Relaxed structures from a DFT study of S on O's site next to interstitial H in HfO2 (P21/c); on the O site with 3 Hf at 2.04 to 2.14 Å

They can include metastable forms, forms that only their symmetry keeps from distorting, and reference structures, such as a clean host or a free molecule. Many lattices were held, and may come from another functional. Learned potentials proposed many of the starting structures, and made any amorphous part.

A supercell with the defect (1 H, 48 Hf, 95 O and 1 S atoms, charge -1), relaxed in r2SCAN:
145
Lattice="-4.2489 10.3633 -5.2169 4.2489 10.3633 5.2169 11.0918 -5.1816 -5.2374" pbc="T T T"
Hf 7.777 5.427 -9.004
O 6.157 6.509 -7.949
O 6.663 3.852 -7.747
O 6.659 9.03 -7.736
O 8.444 0.884 -7.049
O 3.381 6.026 -7.036
O 8.456 5.982 -7.023
O 8.468 11.227 -7.03
Hf 5.115 4.96 -6.766
Hf 5.089 10.137 -6.755
Hf 7.317 7.535 -6.352
Hf 7.297 2.397 -6.337
Hf 2.224 7.493 -6.299
O 9.034 3.447 -6.057
O -0.948 8.333 -6.126
O 9.036 8.62 -6.084
O 9.001 -1.71 -6.048
O 3.912 3.474 -6.031
O 3.926 8.618 -6.038
O 5.77 1.259 -5.359
O 10.836 1.293 -5.357
O 10.833 6.433 -5.356
O 10.865 11.619 -5.368
O 10.753 -3.881 -5.325
O 0.674 6.364 -5.303
O 5.74 6.428 -5.342
O 0.664 11.598 -5.31
O 5.72 11.615 -5.346
O 6.225 3.918 -5.118
O 1.199 9.08 -5.09
O 6.232 9.095 -5.13
O 8.04 12.071 -4.458
O 8.054 1.736 -4.425
O 2.965 6.877 -4.404
O 8.044 6.901 -4.437
O 2.952 12.091 -4.401
Hf 4.652 2.78 -4.161
Hf 9.773 2.818 -4.154
Hf 9.764 7.98 -4.162
O -2.345 12.363 -4.153
Hf 9.755 13.173 -4.161
Hf 9.77 -2.385 -4.142
Hf -0.441 7.951 -4.139
Hf 4.669 7.985 -4.137
Hf -0.503 13.176 -4.106
Hf 4.667 13.169 -4.138
Hf 6.897 0.22 -3.729
Hf 11.986 0.239 -3.715
Hf 1.762 5.368 -3.691
Hf 6.867 5.4 -3.709
Hf 11.982 5.397 -3.706
Hf 1.783 10.583 -3.672
Hf 6.875 10.574 -3.731
Hf 11.96 10.587 -3.735
Hf 6.865 15.76 -3.713
O -1.594 9.507 -3.466
O 8.605 -0.845 -3.439
O 3.482 4.28 -3.419
O 8.584 4.323 -3.435
O 3.506 9.498 -3.413
O 8.587 9.475 -3.444
O 3.487 14.675 -3.431
O 8.58 14.668 -3.433
O 10.396 11.701 -2.754
O 5.296 1.295 -2.713
O 10.41 1.342 -2.74
H 2.156 2.122 -2.735
O 0.193 6.527 -2.718
O 5.299 6.509 -2.725
O 10.395 6.525 -2.738
O 0.189 11.69 -2.718
O 5.306 11.688 -2.723
O 5.293 16.856 -2.717
O 5.891 -1.402 -2.532
O 5.797 3.828 -2.506
O 0.584 3.926 -2.517
O 10.885 3.853 -2.522
O 0.7 9.031 -2.501
O 5.806 9.024 -2.499
O 10.895 9.035 -2.518
O 0.668 14.19 -2.506
O 5.796 14.2 -2.513
O 7.647 11.253 -1.899
O 7.604 0.854 -1.803
O 2.5 6.028 -1.791
O 12.686 6.028 -1.794
O 7.607 6.062 -1.806
O 2.512 11.228 -1.786
O 2.462 16.322 -1.776
Hf 4.44 -0.319 -1.482
Hf -0.943 5.007 -1.523
Hf 4.232 4.953 -1.526
Hf 9.33 4.976 -1.538
Hf -0.89 10.142 -1.534
Hf 4.248 10.152 -1.504
Hf 9.332 10.153 -1.544
Hf -0.886 15.347 -1.532
Hf 4.227 15.303 -1.523
Hf 6.445 2.379 -1.081
Hf 11.546 2.381 -1.112
Hf 1.251 2.526 -1.097
Hf 1.334 7.563 -1.091
Hf 6.432 7.57 -1.076
Hf 11.543 7.56 -1.099
Hf 1.315 12.734 -1.085
Hf 6.458 12.713 -1.106
Hf 1.373 17.919 -1.108
S 2.17 0.329 -1.038
O 3.051 3.446 -0.794
O 8.163 3.46 -0.82
O 13.242 3.462 -0.837
O 3.063 8.639 -0.822
O 8.145 8.662 -0.792
O 3.054 13.795 -0.816
O 4.87 6.44 -0.118
O 9.963 6.445 -0.119
O 4.891 11.644 -0.086
O 5.361 3.924 0.101
O 10.471 3.931 0.092
O 0.193 3.999 0.103
O 0.246 9.118 0.104
O 5.369 9.148 0.122
O 10.459 9.116 0.096
O 5.384 14.244 0.118
O 0.237 14.287 0.103
O 0.186 19.432 0.116
O 7.348 11.899 0.615
O 2.049 6.937 0.811
O 7.17 6.92 0.832
O 12.265 6.932 0.814
O 2.036 12.103 0.813
O 2.052 17.302 0.826
Hf 3.797 7.999 1.086
Hf 8.891 8 1.095
Hf 3.774 13.168 1.094
Hf 6.001 5.38 1.518
Hf 6.03 10.671 1.603
O 2.67 4.429 1.764
O 2.585 9.49 1.797
O 2.576 14.696 1.779
O 7.76 9.534 1.867
O 4.455 6.5 2.491
O 4.268 11.674 2.492
O 4.87 8.956 2.676
Hf 3.366 10.159 3.701
